Relaxed surfaces of TmBO3 (Cmcm)

Miller indices refer to the conventional cell with roughly a = 11.2 Å, b = 6.4 Å, c = 8.7 Å. A slab's termination, or an adsorbate's site, needn't be the most stable one. Unless it was free, the lattice is the bulk crystal's, which may come from another functional.

A (010) slab (24 B, 72 O and 24 Tm atoms), relaxed in r2SCAN:
120
Lattice="8.7117 0 0 0 11.1593 0 0 0 27.683" pbc="T T F"
O 0.869 5.58 7.92
O 3.487 5.58 7.92
B 2.178 1.453 8.06
O 0.929 1.94 8.087
O 3.427 1.94 8.087
O 0.929 9.22 8.087
O 3.427 9.22 8.087
B 2.178 9.707 8.06
O 2.178 0 8.275
B 2.178 5.58 8.515
O 6.534 4.331 8.615
O 6.534 6.828 8.615
Tm 4.411 3.815 9.023
Tm 8.656 3.815 9.023
Tm 4.411 7.344 9.023
Tm 8.656 7.344 9.023
Tm 0.027 0 9.122
Tm 4.329 0 9.122
O 2.178 4.322 9.411
B 6.534 5.58 9.383
O 2.178 6.838 9.411
O 6.534 0 9.647
O 5.273 1.952 10.013
O 7.794 1.952 10.013
O 5.273 9.207 10.013
O 7.794 9.207 10.013
O 5.256 5.58 10.219
O 7.811 5.58 10.219
B 6.534 1.38 10.348
B 6.534 9.779 10.348
B 2.178 4.218 10.867
B 2.178 6.941 10.867
O 0.919 0 11.002
O 3.437 0 11.002
O 0.914 3.62 11.249
O 3.442 3.62 11.249
O 0.914 7.539 11.249
O 3.442 7.539 11.249
O 2.178 5.58 11.518
B 2.178 0 11.735
O 6.534 1.221 11.845
O 6.534 9.938 11.845
Tm 4.373 1.924 12.237
Tm 8.695 1.924 12.237
Tm 0.007 5.58 12.223
Tm 4.349 5.58 12.223
Tm 4.373 9.235 12.237
Tm 8.695 9.235 12.237
O 2.178 1.224 12.561
O 2.178 9.935 12.561
B 6.534 0 12.716
O 6.534 5.58 12.991
O 5.289 3.607 13.271
O 7.778 3.607 13.271
O 5.289 7.552 13.271
O 7.778 7.552 13.271
O 5.26 0 13.41
O 7.807 0 13.41
B 6.534 4.225 13.617
B 6.534 6.934 13.617
B 2.178 1.354 14.066
B 2.178 9.805 14.066
O 0.905 5.58 14.273
O 3.451 5.58 14.273
O 0.933 1.973 14.412
O 3.422 1.973 14.412
O 0.933 9.186 14.412
O 3.422 9.186 14.412
O 2.178 0 14.692
B 2.178 5.58 14.967
O 6.534 4.356 15.122
O 6.534 6.804 15.122
Tm 0.017 3.656 15.446
Tm 4.339 3.656 15.446
Tm 0.017 7.504 15.446
Tm 4.339 7.504 15.446
Tm 4.363 0 15.46
Tm 8.705 0 15.46
O 2.178 4.358 15.838
O 2.178 6.801 15.838
B 6.534 5.58 15.948
O 6.534 0 16.165
O 5.27 1.96 16.434
O 7.798 1.96 16.434
O 5.27 9.199 16.434
O 7.798 9.199 16.434
O 5.274 5.58 16.681
O 7.793 5.58 16.681
B 6.534 1.361 16.816
B 6.534 9.798 16.816
B 2.178 4.199 17.335
B 2.178 6.96 17.335
O 0.9 0 17.464
O 3.456 0 17.464
O 0.917 3.628 17.67
O 3.438 3.628 17.67
O 0.917 7.532 17.67
O 3.438 7.532 17.67
O 2.178 5.58 18.036
B 2.178 0 18.3
O 6.534 1.258 18.272
O 6.534 9.901 18.272
Tm 4.383 5.58 18.56
Tm 8.685 5.58 18.56
Tm 0.055 1.764 18.66
Tm 4.301 1.764 18.66
Tm 0.055 9.395 18.66
Tm 4.301 9.395 18.66
O 2.178 1.249 19.068
O 2.178 9.911 19.068
B 6.534 0 19.168
O 6.534 5.58 19.408
O 5.284 3.64 19.596
O 7.783 3.64 19.596
B 6.534 4.127 19.623
B 6.534 7.032 19.623
O 5.284 7.519 19.596
O 7.783 7.519 19.596
O 5.225 0 19.763
O 7.843 0 19.763
